Relaxed structures: Sn(100) on NaCl(110) (rock salt structure)

The metal film is strained to fit the substrate, and the learned potential PET-MAD placed it. DFT then relaxed the substrate's upper half and the film's two nearest planes, with the rest of the film rigid.

The strained film alone (48 Sn atoms), relaxed in r2SCAN+rVV10:
48
Lattice="-7.8732 5.5672 0 -3.9366 -11.1344 0 0 0 31.0197" pbc="T T F"
Sn -8.282 -7.826 16.568
Sn -5.001 -3.161 16.607
Sn -10.674 -2.565 16.602
Sn -7.434 2.091 16.581
Sn -5.63 -9.642 16.678
Sn -5.432 -6.326 16.704
Sn -10.884 -5.913 16.707
Sn -2.394 -4.976 16.712
Sn -8.049 -4.437 16.665
Sn -2.182 -1.638 16.673
Sn -7.628 -1.285 16.651
Sn -4.799 0.185 16.712
Sn -8.403 -7.687 19.537
Sn -7.283 1.95 19.543
Sn -5.793 -9.534 19.61
Sn -5.297 -6.412 19.63
Sn -11.027 -5.801 19.626
Sn -2.509 -4.881 19.634
Sn -7.928 -4.572 19.602
Sn -5.136 -3.043 19.56
Sn -10.547 -2.685 19.558
Sn -2.013 -1.759 19.605
Sn -7.752 -1.163 19.593
Sn -4.652 0.071 19.629
Sn -5.382 -9.825 22.54
Sn -8.007 -7.969 22.54
Sn -3.086 -7.969 22.54
Sn -10.631 -6.113 22.54
Sn -5.71 -6.113 22.54
Sn -2.102 -5.185 22.54
Sn -8.335 -4.258 22.54
Sn -4.726 -3.33 22.54
Sn -7.35 -1.474 22.54
Sn -2.43 -1.474 22.54
Sn -5.054 0.382 22.54
Sn -7.678 2.237 22.54
Sn -6.038 -9.361 25.474
Sn -8.663 -7.505 25.474
Sn -5.054 -6.577 25.474
Sn -11.287 -5.649 25.474
Sn -7.678 -4.721 25.474
Sn -2.758 -4.722 25.474
Sn -10.303 -2.866 25.474
Sn -5.382 -2.866 25.474
Sn -1.774 -1.938 25.474
Sn -8.007 -1.01 25.474
Sn -4.398 -0.082 25.474
Sn -7.022 1.774 25.474

The substrate's slab alone (25 Cl and 25 Na atoms), relaxed in r2SCAN+rVV10:
50
Lattice="-7.8732 5.5672 0 -3.9366 -11.1344 0 0 0 31.0197" pbc="T T F"
Cl -9.835 -5.568 5.5
Cl -5.898 -5.568 5.5
Cl -9.835 0 5.5
Cl -5.898 0 5.5
Cl -1.961 0 5.5
Na -5.91 -8.346 5.679
Na -9.847 -2.779 5.679
Na -5.91 -2.779 5.679
Na -1.974 -2.779 5.679
Na -5.91 2.788 5.679
Na -11.8 -5.565 7.423
Na -7.864 -5.565 7.423
Na -3.927 -5.565 7.423
Na -7.864 0.002 7.423
Na -3.927 0.002 7.423
Cl -3.937 -8.351 7.505
Cl -7.873 -2.783 7.505
Cl -3.937 -2.783 7.505
Cl -7.873 2.784 7.505
Cl -3.937 2.784 7.505
Na -5.905 -8.351 9.481
Cl -9.841 -5.567 9.481
Cl -5.905 -5.567 9.481
Cl -1.968 -5.567 9.481
Na -9.841 -2.784 9.481
Na -5.905 -2.784 9.481
Na -1.968 -2.784 9.481
Cl -5.905 0 9.481
Cl -1.968 0 9.481
Na -5.905 2.784 9.481
Cl -3.937 -8.35 11.452
Na -7.887 -5.563 11.539
Na -3.95 -5.563 11.539
Cl -7.874 -2.782 11.452
Cl -3.937 -2.782 11.452
Na -7.887 0.004 11.539
Na -3.951 0.004 11.539
Na -0.014 0.004 11.539
Cl -7.874 2.785 11.452
Cl -3.937 2.785 11.452
Na -5.91 -8.34 13.275
Na -9.847 -2.773 13.275
Na -5.91 -2.773 13.275
Na -1.974 -2.773 13.275
Na -5.91 2.795 13.275
Cl -9.856 -5.567 13.451
Cl -5.92 -5.567 13.451
Cl -1.983 -5.567 13.451
Cl -5.92 0 13.451
Cl -1.983 0 13.451

The strained film alone (48 Sn atoms), relaxed in r2SCAN+rVV10:
48
Lattice="-7.8732 5.5672 0 -3.9366 -11.1344 0 0 0 31.0197" pbc="T T F"
Sn -5.613 -9.682 15.73
Sn -8.237 -7.826 15.73
Sn -5.441 -6.311 15.725
Sn -10.861 -5.971 15.73
Sn -2.332 -5.043 15.73
Sn -8.065 -4.455 15.725
Sn -4.957 -3.187 15.73
Sn -10.69 -2.599 15.725
Sn -2.16 -1.671 15.725
Sn -7.581 -1.331 15.73
Sn -4.785 0.184 15.725
Sn -7.409 2.04 15.725
Sn -5.211 -6.473 18.65
Sn -7.836 -4.618 18.65
Sn -10.46 -2.762 18.65
Sn -1.931 -1.834 18.65
Sn -4.555 0.022 18.65
Sn -7.18 1.877 18.65
Sn -5.833 -9.502 18.655
Sn -8.457 -7.646 18.655
Sn -11.081 -5.79 18.655
Sn -2.552 -4.863 18.655
Sn -5.177 -3.007 18.655
Sn -7.801 -1.151 18.655
Sn -5.352 -9.848 21.588
Sn -7.976 -7.993 21.588
Sn -3.055 -7.993 21.588
Sn -10.6 -6.137 21.588
Sn -5.68 -6.137 21.588
Sn -2.071 -5.209 21.588
Sn -8.304 -4.281 21.588
Sn -4.695 -3.353 21.588
Sn -7.32 -1.498 21.588
Sn -2.399 -1.498 21.588
Sn -5.023 0.358 21.588
Sn -7.648 2.214 21.588
Sn -6.008 -9.385 24.522
Sn -8.632 -7.529 24.522
Sn -5.024 -6.601 24.522
Sn -11.256 -5.673 24.522
Sn -7.648 -4.745 24.522
Sn -2.727 -4.745 24.522
Sn -10.272 -2.889 24.522
Sn -5.352 -2.89 24.522
Sn -1.743 -1.962 24.522
Sn -7.976 -1.034 24.522
Sn -4.367 -0.106 24.522
Sn -6.992 1.75 24.522
